Relaxed structures from a DFT study of an adlayer of NH3 on N-terminated ε-TaN(10-11)

They can include metastable forms and reference structures, such as a clean host or a free molecule. Learned potentials proposed many of the starting structures, and made any amorphous part.

A slab (H18N54Ta48), relaxed in rev-vdW-DF2 with the first 56 atoms held:
120
Lattice="10.7408 0 0 0 10.4199 0 0 0 25" pbc="T T F"
N 3.712 1.023 6
N 9.083 3.628 6
N 3.712 6.233 6
N 9.083 8.838 6
Ta 5.541 0 6.553
Ta 0.17 2.605 6.553
Ta 5.541 5.21 6.553
Ta 0.17 7.815 6.553
Ta 2.224 0 6.961
N 7.594 0.559 6.961
Ta 7.594 2.605 6.961
N 2.224 3.164 6.961
Ta 2.224 5.21 6.961
N 7.594 5.769 6.961
Ta 7.594 7.815 6.961
N 2.224 8.374 6.961
Ta 9.648 0 7.369
Ta 4.277 2.605 7.369
Ta 9.648 5.21 7.369
Ta 4.277 7.815 7.369
N 0.735 1.023 7.922
N 6.106 3.628 7.922
N 0.735 6.233 7.922
N 6.106 8.838 7.922
N 5.292 1.023 8.447
N 10.662 3.628 8.447
N 5.292 6.233 8.447
N 10.662 8.838 8.447
Ta 7.12 0 9
Ta 1.75 2.605 9
Ta 7.12 5.21 9
Ta 1.75 7.815 9
Ta 3.803 0 9.408
N 9.174 0.559 9.408
Ta 9.174 2.605 9.408
N 3.803 3.164 9.408
Ta 3.803 5.21 9.408
N 9.174 5.769 9.408
Ta 9.174 7.815 9.408
N 3.803 8.374 9.408
Ta 0.486 0 9.816
Ta 5.857 2.605 9.816
Ta 0.486 5.21 9.816
Ta 5.857 7.815 9.816
N 2.315 1.023 10.369
N 7.685 3.628 10.369
N 2.315 6.233 10.369
N 7.685 8.838 10.369
N 6.872 1.023 10.894
N 1.501 3.628 10.894
N 6.872 6.233 10.894
N 1.501 8.838 10.894
Ta 8.7 0 11.447
Ta 3.33 2.605 11.447
Ta 8.7 5.21 11.447
Ta 3.33 7.815 11.447
N 0.011 0.555 11.839
Ta 0.014 2.598 11.844
Ta 5.385 5.197 11.844
Ta 5.376 10.412 11.846
N 5.388 3.155 11.853
N 0.013 5.763 11.869
Ta 0.019 7.802 11.853
N 5.382 8.37 11.861
Ta 7.451 2.596 12.264
Ta 2.073 5.223 12.273
Ta 7.44 7.813 12.258
Ta 2.066 10.413 12.274
N 3.89 1.026 12.798
N 9.274 3.621 12.808
N 3.909 6.239 12.788
N 9.275 8.837 12.791
N 3.056 3.615 13.324
N 8.428 6.219 13.334
N 8.424 0.992 13.393
N 3.023 8.803 13.357
Ta 4.965 2.607 13.918
Ta 10.335 5.199 13.949
Ta 4.96 7.82 13.937
Ta 10.338 10.385 13.867
Ta 1.509 2.608 14.228
Ta 6.878 5.195 14.226
Ta 6.84 10.407 14.25
N 1.594 0.592 14.31
N 6.975 3.187 14.26
N 1.645 5.761 14.307
N 6.971 8.404 14.265
Ta 1.535 7.786 14.368
Ta 3.741 5.205 14.637
Ta 3.7 0.014 14.655
Ta 9.029 2.652 14.68
Ta 9.049 7.822 14.655
N 5.388 0.988 15.165
N 0.046 3.551 15.183
N 5.414 6.175 15.171
N 10.699 8.821 15.184
H 10.339 0.012 16.217
N 9.928 0.977 16.298
H 7.188 7.235 16.606
H 10.633 1.593 16.74
H 8.281 4.249 16.686
H 1.04 6.409 16.743
N 1.554 7.301 16.685
H 7.231 2.964 16.846
N 8.225 3.22 16.783
N 8.102 7.693 16.76
N 3.202 0.07 16.893
H 9.105 0.86 16.903
N 3.27 4.66 16.852
H 3.888 3.848 16.964
H 2.304 4.322 16.956
H 2.466 7.229 17.143
H 0.979 8.02 17.137
H 7.913 8.638 17.12
H 2.222 10.276 17.108
H 3.41 1.022 17.216
H 3.809 9.831 17.392
H 8.623 7.16 17.46
H 8.707 2.953 17.649
H 3.492 5.343 17.589

A slab (H24N56Ta48), relaxed in rev-vdW-DF2 with the first 56 atoms held:
128
Lattice="10.7408 0 0 0 10.4199 0 0 0 25" pbc="T T F"
N 3.712 1.023 6
N 9.083 3.628 6
N 3.712 6.233 6
N 9.083 8.838 6
Ta 5.541 0 6.553
Ta 0.17 2.605 6.553
Ta 5.541 5.21 6.553
Ta 0.17 7.815 6.553
Ta 2.224 0 6.961
N 7.594 0.559 6.961
Ta 7.594 2.605 6.961
N 2.224 3.164 6.961
Ta 2.224 5.21 6.961
N 7.594 5.769 6.961
Ta 7.594 7.815 6.961
N 2.224 8.374 6.961
Ta 9.648 0 7.369
Ta 4.277 2.605 7.369
Ta 9.648 5.21 7.369
Ta 4.277 7.815 7.369
N 0.735 1.023 7.922
N 6.106 3.628 7.922
N 0.735 6.233 7.922
N 6.106 8.838 7.922
N 5.292 1.023 8.447
N 10.662 3.628 8.447
N 5.292 6.233 8.447
N 10.662 8.838 8.447
Ta 7.12 0 9
Ta 1.75 2.605 9
Ta 7.12 5.21 9
Ta 1.75 7.815 9
Ta 3.803 0 9.408
N 9.174 0.559 9.408
Ta 9.174 2.605 9.408
N 3.803 3.164 9.408
Ta 3.803 5.21 9.408
N 9.174 5.769 9.408
Ta 9.174 7.815 9.408
N 3.803 8.374 9.408
Ta 0.486 0 9.816
Ta 5.857 2.605 9.816
Ta 0.486 5.21 9.816
Ta 5.857 7.815 9.816
N 2.315 1.023 10.369
N 7.685 3.628 10.369
N 2.315 6.233 10.369
N 7.685 8.838 10.369
N 6.872 1.023 10.894
N 1.501 3.628 10.894
N 6.872 6.233 10.894
N 1.501 8.838 10.894
Ta 8.7 0 11.447
Ta 3.33 2.605 11.447
Ta 8.7 5.21 11.447
Ta 3.33 7.815 11.447
Ta 0.017 2.598 11.848
Ta 5.388 5.203 11.848
Ta 0.017 7.808 11.848
Ta 5.388 10.413 11.848
N 0.014 0.557 11.855
N 5.385 3.162 11.855
N 0.014 5.767 11.855
N 5.385 8.372 11.855
Ta 2.072 0 12.268
Ta 7.442 2.605 12.268
Ta 2.072 5.21 12.268
Ta 7.442 7.815 12.268
N 3.903 1.026 12.783
N 9.273 3.631 12.783
N 3.903 6.236 12.783
N 9.273 8.841 12.783
N 8.409 0.988 13.344
N 3.038 3.592 13.344
N 8.409 6.197 13.344
N 3.038 8.802 13.344
Ta 10.347 0.006 13.918
Ta 4.977 2.611 13.918
Ta 10.347 5.216 13.918
Ta 4.977 7.821 13.918
N 1.638 0.567 14.293
Ta 1.526 2.589 14.338
N 7.008 3.172 14.294
Ta 6.896 5.194 14.338
N 1.638 5.777 14.293
Ta 1.525 7.799 14.338
N 7.008 8.382 14.293
Ta 6.896 10.404 14.338
Ta 3.715 0.002 14.628
Ta 9.085 2.607 14.629
Ta 3.715 5.212 14.628
Ta 9.085 7.817 14.629
N 5.339 1.016 15.167
N 10.71 3.621 15.168
N 5.339 6.226 15.167
N 10.709 8.831 15.168
H 0.878 1.216 16.657
N 1.453 2.072 16.719
H 6.245 3.823 16.659
N 6.819 4.679 16.722
H 0.877 6.429 16.659
N 1.453 7.285 16.72
H 6.252 9.036 16.661
N 6.827 9.893 16.719
N 8.596 2.175 16.87
N 3.221 4.773 16.868
N 8.592 7.378 16.868
N 3.226 9.983 16.869
H 9.054 1.265 17.005
H 3.678 3.863 16.999
H 9.047 6.467 16.999
H 3.684 9.073 16.998
H 6.228 0.208 17.115
H 7.595 2.058 17.071
H 0.855 2.806 17.117
H 2.219 4.656 17.064
H 6.218 5.415 17.113
H 7.59 7.262 17.065
H 0.854 8.019 17.116
H 2.225 9.866 17.07
H 2.257 1.906 17.333
H 7.619 4.515 17.342
H 2.256 7.119 17.335
H 7.631 9.728 17.332
H 3.635 0.226 17.545
H 9.004 2.842 17.542
H 3.627 5.436 17.546
H 8.999 8.04 17.546

A slab (H24N56Ta48), relaxed in rev-vdW-DF2 with the first 56 atoms held:
128
Lattice="10.7408 0 0 0 10.4199 0 0 0 25" pbc="T T F"
N 3.712 1.023 6
N 9.083 3.628 6
N 3.712 6.233 6
N 9.083 8.838 6
Ta 5.541 0 6.553
Ta 0.17 2.605 6.553
Ta 5.541 5.21 6.553
Ta 0.17 7.815 6.553
Ta 2.224 0 6.961
N 7.594 0.559 6.961
Ta 7.594 2.605 6.961
N 2.224 3.164 6.961
Ta 2.224 5.21 6.961
N 7.594 5.769 6.961
Ta 7.594 7.815 6.961
N 2.224 8.374 6.961
Ta 9.648 0 7.369
Ta 4.277 2.605 7.369
Ta 9.648 5.21 7.369
Ta 4.277 7.815 7.369
N 0.735 1.023 7.922
N 6.106 3.628 7.922
N 0.735 6.233 7.922
N 6.106 8.838 7.922
N 5.292 1.023 8.447
N 10.662 3.628 8.447
N 5.292 6.233 8.447
N 10.662 8.838 8.447
Ta 7.12 0 9
Ta 1.75 2.605 9
Ta 7.12 5.21 9
Ta 1.75 7.815 9
Ta 3.803 0 9.408
N 9.174 0.559 9.408
Ta 9.174 2.605 9.408
N 3.803 3.164 9.408
Ta 3.803 5.21 9.408
N 9.174 5.769 9.408
Ta 9.174 7.815 9.408
N 3.803 8.374 9.408
Ta 0.486 0 9.816
Ta 5.857 2.605 9.816
Ta 0.486 5.21 9.816
Ta 5.857 7.815 9.816
N 2.315 1.023 10.369
N 7.685 3.628 10.369
N 2.315 6.233 10.369
N 7.685 8.838 10.369
N 6.872 1.023 10.894
N 1.501 3.628 10.894
N 6.872 6.233 10.894
N 1.501 8.838 10.894
Ta 8.7 0 11.447
Ta 3.33 2.605 11.447
Ta 8.7 5.21 11.447
Ta 3.33 7.815 11.447
Ta 0.016 2.596 11.847
Ta 5.386 5.201 11.847
Ta 0.016 7.806 11.847
Ta 5.386 10.411 11.847
N 0.012 0.55 11.851
N 5.382 3.155 11.851
N 0.012 5.76 11.851
N 5.383 8.365 11.851
Ta 7.439 2.601 12.272
Ta 2.069 5.206 12.272
Ta 7.44 7.811 12.272
Ta 2.069 10.416 12.271
N 3.901 1.008 12.805
N 9.271 3.613 12.805
N 3.901 6.218 12.805
N 9.271 8.823 12.805
N 8.434 1.005 13.368
N 3.064 3.61 13.367
N 8.435 6.215 13.368
N 3.064 8.82 13.368
Ta 4.951 2.545 13.887
Ta 10.322 5.151 13.887
Ta 4.952 7.755 13.887
Ta 10.322 10.36 13.887
Ta 1.532 2.59 14.24
Ta 6.902 5.195 14.24
Ta 1.532 7.8 14.24
Ta 6.902 10.405 14.241
N 1.583 0.579 14.29
N 6.954 3.183 14.29
N 1.584 5.788 14.29
N 6.954 8.393 14.291
Ta 3.66 0.045 14.692
Ta 9.03 2.649 14.692
Ta 3.66 5.254 14.692
Ta 9.03 7.86 14.692
N 5.415 0.943 15.193
N 0.045 3.548 15.193
N 5.415 6.152 15.192
N 0.045 8.758 15.193
H 5.085 2.59 16.201
H 10.453 5.191 16.201
H 5.086 7.794 16.198
H 10.458 10.405 16.199
N 10.002 0.934 16.269
N 4.629 3.538 16.27
N 10.001 6.142 16.27
N 4.634 8.745 16.267
H 10.68 1.579 16.716
H 5.306 4.183 16.72
H 10.681 6.783 16.718
H 5.314 9.388 16.714
H 2.41 1.349 16.789
H 7.777 3.954 16.788
H 2.409 6.561 16.786
H 7.785 9.168 16.789
N 2.861 0.42 16.858
H 9.181 0.784 16.87
N 8.228 3.026 16.858
H 3.806 3.388 16.87
N 2.86 5.632 16.858
H 9.179 5.994 16.872
N 8.234 8.238 16.859
H 3.812 8.599 16.869
H 7.494 2.343 17.097
H 2.126 4.95 17.097
H 7.5 7.557 17.101
H 2.128 10.157 17.099
H 3.539 0.46 17.631
H 8.906 3.066 17.631
H 3.538 5.673 17.631
H 8.914 8.279 17.63
